Relaxed crystal structures

Cr3SnN (P-4m2), relaxed in r2SCAN:
{"group": "P-4m2", "cell": {"a": 4.145, "c": 4.035}, "sites": [["Cr", "1a", 0, 0, 0], ["Cr", "2g", 0, 0.5, 0.4602], ["Sn", "1b", 0.5, 0.5, 0], ["N", "1d", 0, 0, 0.5]]}
